Relaxed point defects in BiBaSr2I3 (P4/mmm)

Each is one defect in a periodic cell, named by the atoms that it adds and removes. Nearby atoms may have rearranged, and its site needn't be the most stable one. Unless it was free, the lattice is the bulk crystal's, which may come from another functional.

One interstitial H atom (Ba8Bi8HI24Sr16, charge +1), relaxed in r2SCAN:
57
Lattice="0 0 -13.8388 0 13.65 -6.9194 13.65 0 -6.9194" pbc="T T T"
I 10.276 13.53 -24.205
Sr 10.055 6.718 -20.805
Sr 6.855 10.194 -20.753
Bi 6.861 13.594 -20.751
Sr 10.258 13.593 -20.75
I 10.339 10.116 -20.744
Bi 0.029 13.607 -20.746
Sr 3.455 13.606 -20.747
Bi 13.587 6.869 -20.626
I 10.26 6.769 -17.38
I 6.807 3.355 -17.289
Ba 6.814 6.763 -17.291
I 0.089 10.236 -17.28
I 6.89 10.172 -17.302
I 10.278 13.536 -17.297
I 3.442 13.596 -17.288
Ba 6.861 13.589 -17.294
I 3.384 6.846 -17.231
H 1.008 5.824 -14.803
Sr 0.084 10.393 -13.875
Sr 0.013 3.295 -13.796
Sr 6.844 3.349 -13.829
I 3.407 3.401 -13.81
I 10.259 3.367 -13.833
Sr 3.515 6.8 -13.795
Bi 6.85 6.775 -13.834
Sr 10.221 6.77 -13.832
Bi 13.645 6.81 -13.762
I 3.442 10.194 -13.835
Sr 6.869 10.199 -13.837
I 10.277 10.168 -13.836
Sr 3.462 13.64 -13.829
Bi 6.858 13.6 -13.832
Sr 10.258 13.58 -13.832
Ba 0.034 0.011 -10.374
I 0.037 3.418 -10.358
I 6.81 3.354 -10.37
I 10.22 6.684 -10.366
I 3.391 6.776 -10.377
Ba 6.795 6.766 -10.371
Ba 13.61 6.841 -10.374
I 0.036 10.204 -10.442
I 6.9 10.172 -10.373
Ba 0.035 13.645 -10.36
I 3.442 13.589 -10.367
Ba 6.86 13.589 -10.37
Ba 0.001 6.808 -10.213
Bi 0.034 0.037 -6.906
Sr 6.816 3.345 -6.911
Sr 0.01 3.401 -6.875
I 3.412 3.399 -6.894
I 10.261 3.357 -6.914
Sr 3.406 6.797 -6.875
Bi 6.769 6.77 -6.911
Sr 0.029 10.233 -6.909
I 3.431 10.194 -6.921
I 0.042 3.42 -3.394

One interstitial H atom (Ba8Bi8HI24Sr16, charge -1), relaxed in r2SCAN:
57
Lattice="0 0 -13.8388 0 13.65 -6.9194 13.65 0 -6.9194" pbc="T T T"
Ba 13.622 6.839 -24.181
I 13.499 10.248 -24.177
I 10.199 13.58 -24.246
Bi 6.962 13.502 -20.896
Sr 6.814 10.235 -20.768
I 3.392 10.344 -20.771
Sr 13.599 3.448 -20.732
Bi 6.784 6.833 -20.716
Sr 10.199 6.849 -20.722
Bi 13.607 6.863 -20.714
I 10.247 10.231 -20.693
Sr 13.625 10.278 -20.724
I 10.229 3.433 -20.579
Ba 13.606 0.032 -17.266
Ba 13.603 6.869 -17.261
I 3.365 7.122 -17.293
I 6.865 10.326 -17.301
I 10.13 13.571 -17.286
I 6.786 3.429 -17.217
Ba 6.775 6.845 -17.238
I 10.191 6.878 -17.244
I 3.286 12.973 -17.115
I 3.228 3.587 -14.473
I 10.127 3.42 -13.883
Sr 6.803 10.258 -13.874
Sr 10.227 0.007 -13.833
Bi 13.626 0.044 -13.792
Bi 0.025 0.062 -13.792
Sr 13.565 3.447 -13.811
Bi 6.763 6.797 -13.792
Sr 10.172 6.81 -13.785
Sr 3.375 6.865 -13.813
Bi 13.607 6.861 -13.804
I 10.228 10.244 -13.845
I 3.381 10.244 -13.674
Sr 3.599 0.315 -13.543
Sr 6.525 3.222 -13.545
H 5.026 1.811 -12.176
Ba 6.577 0.242 -10.542
I 13.347 3.45 -10.37
Ba 6.791 6.839 -10.352
I 6.766 10.251 -10.423
Ba 13.596 0.045 -10.318
I 0.074 3.446 -10.339
I 3.375 6.768 -10.345
I 10.217 7.077 -10.344
I 0.017 10.279 -10.325
I 7.533 3.52 -10.208
Bi 6.79 0.027 -6.987
Sr 10.203 0.011 -6.945
I 3.367 3.459 -6.923
Sr 3.376 6.912 -6.893
Sr 0.007 10.298 -6.866
Sr 3.384 0.022 -6.831
Sr 6.808 3.424 -6.849
Ba 6.773 0.026 -3.507
I 3.361 0.103 -3.371

One interstitial H atom (Ba8Bi8HI24Sr16, atomic moments summing to 0.5 μB), loosely relaxed in r2SCAN:
57
Lattice="0 0 -13.8388 0 13.65 -6.9194 13.65 0 -6.9194" pbc="T T T"
Ba 13.599 6.863 -24.181
I 13.518 10.278 -24.174
Bi 6.909 13.574 -20.863
I 3.387 10.313 -20.755
Bi 13.637 0.054 -20.704
I 10.193 3.447 -20.657
Sr 13.582 3.458 -20.723
Bi 6.773 6.837 -20.713
Sr 10.19 6.863 -20.718
Bi 13.596 6.871 -20.72
Sr 6.781 10.183 -20.72
I 10.196 10.274 -20.702
Sr 13.607 10.278 -20.72
I 10.189 0.029 -17.254
Ba 13.597 0.045 -17.255
I 10.186 6.83 -17.254
Ba 13.594 6.869 -17.259
I 3.356 7.047 -17.279
I 6.858 10.304 -17.285
I 13.631 10.279 -17.256
I 10.158 13.627 -17.27
I 6.779 3.439 -17.235
Ba 6.768 6.861 -17.246
I 3.327 13.278 -17.197
I 3.302 3.52 -14.074
Sr 10.291 0.04 -13.78
Bi 13.634 0.047 -13.791
I 10.167 3.436 -13.83
Sr 13.593 3.46 -13.802
Bi 6.764 6.836 -13.789
Sr 10.179 6.847 -13.793
Sr 3.359 6.891 -13.81
Bi 13.599 6.871 -13.799
Sr 6.785 10.265 -13.835
I 10.196 10.27 -13.823
Sr 13.622 10.29 -13.792
Sr 3.453 0.153 -13.684
Sr 6.671 3.368 -13.702
I 3.372 10.28 -13.704
H 5.476 1.303 -12.594
Ba 6.694 0.117 -10.436
I 6.773 10.285 -10.357
Ba 13.602 0.042 -10.319
I 0.061 3.452 -10.343
I 7.139 3.491 -10.291
I 13.475 3.456 -10.348
I 3.362 6.756 -10.345
Ba 6.769 6.875 -10.339
I 10.185 6.971 -10.336
Sr 3.371 0.034 -6.851
Bi 6.783 0.041 -6.948
Sr 10.208 0.031 -6.902
I 3.372 3.454 -6.927
Sr 6.788 3.451 -6.861
Sr 3.36 6.882 -6.888
Ba 6.779 0.039 -3.525
I 3.375 0.112 -3.391
